Relaxed structures: P63/mmc LiNbO2(0001) on R-3m LiRhO2(0001)

2 cells of LiNbO2(0001) on 2 of LiRhO2(0001), with [2-1-10] along [1-210]; the film is strained by +4.8% and +4.8% in the plane and −1.6% along its normal. The learned potential PET-MAD placed the film on the substrate, for up to three pairs of terminations. DFT then relaxed up to 6 Å on each side of the interface, with the rest of the substrate held and the rest of the film rigid, and the same atoms of each slab alone.

The interface (16 Li, 8 Nb, 32 O and 8 Rh atoms), relaxed in r2SCAN+rVV10:
64
Lattice="3.0343 0 0 0 5.2556 0 0 0 51.2" pbc="T T F"
Li 0 3.55 6.557
O 1.516 2.678 7.33
O 3.033 5.221 7.4
Rh 3.033 1.746 8.42
Rh 1.516 4.392 8.491
O 1.514 0.913 9.524
O 3.033 3.472 9.556
Li 1.521 2.633 10.769
Li 0.005 5.253 10.786
O 0 1.752 12.004
O 1.517 4.38 12.004
Rh 1.517 0.876 13.089
Rh 0 3.504 13.089
O 0 0 14.174
O 1.517 2.628 14.174
Li 0 1.752 15.418
Li 1.517 4.38 15.418
O 1.517 0.876 16.662
O 0 3.504 16.662
Rh 0 0 17.747
Rh 1.517 2.628 17.747
O 0 1.752 18.832
O 1.517 4.38 18.832
Li 1.516 0.878 20.072
Li 0.003 3.506 20.072
O 0.001 0.001 21.319
O 1.518 2.629 21.319
Rh 0.001 1.753 22.399
Rh 1.518 4.38 22.398
O 1.518 0.877 23.479
O 0.001 3.505 23.479
Li 0.002 0.003 24.727
Li 1.518 2.63 24.727
O 0.002 1.754 25.991
O 1.518 4.381 25.991
Nb 1.519 0.878 27.279
Nb 0.002 3.506 27.279
O 0.002 1.754 28.568
O 1.519 4.381 28.568
Li 0.002 0.003 29.834
Li 1.52 2.631 29.834
O 1.519 0.878 31.101
O 0.002 3.506 31.101
Nb 0.003 1.754 32.398
Nb 1.52 4.382 32.398
O 1.52 0.881 33.695
O 0.003 3.509 33.695
Li 0.004 0.004 34.949
Li 1.521 2.632 34.949
O 0.005 1.757 36.205
O 1.522 4.385 36.205
Nb 1.522 0.879 37.501
Nb 0.004 3.507 37.501
O 0.005 1.754 38.797
O 1.523 4.381 38.797
Li 1.53 2.646 40.05
Li 0.008 5.242 40.059
O 1.518 0.85 41.276
O 0 3.528 41.32
Nb 0.003 1.733 42.557
Nb 1.518 4.405 42.631
O 1.519 0.92 43.847
O 0.002 3.458 43.925
Li 1.52 2.587 44.72

The strained slab of P63/mmc LiNbO2(0001) alone (8 Li, 8 Nb and 16 O atoms), relaxed in r2SCAN+rVV10:
32
Lattice="3.0343 0 0 0 5.2556 0 0 0 33.6" pbc="T T F"
Li 0.004 0.042 6.972
O 1.521 4.452 7.801
O 0.004 1.703 7.884
Nb 0.004 3.49 9.094
Nb 1.521 0.893 9.16
O 0.004 1.773 10.434
O 1.521 4.365 10.402
Li 1.522 2.647 11.677
Li 0.005 5.242 11.684
O 1.522 0.879 12.952
O 0.005 3.507 12.952
Nb 0.006 1.755 14.249
Nb 1.523 4.383 14.249
O 1.523 0.882 15.546
O 0.006 3.51 15.546
Li 0.007 0.005 16.8
Li 1.524 2.633 16.8
O 0.008 1.758 18.056
O 1.526 4.386 18.056
Nb 1.525 0.88 19.352
Nb 0.008 3.508 19.352
O 0.009 1.755 20.648
O 1.526 4.383 20.648
Li 1.533 2.647 21.901
Li 0.011 5.244 21.91
O 1.521 0.851 23.127
O 0.003 3.529 23.171
Nb 0.006 1.734 24.409
Nb 1.521 4.407 24.482
O 1.522 0.921 25.698
O 0.005 3.459 25.776
Li 1.523 2.588 26.571
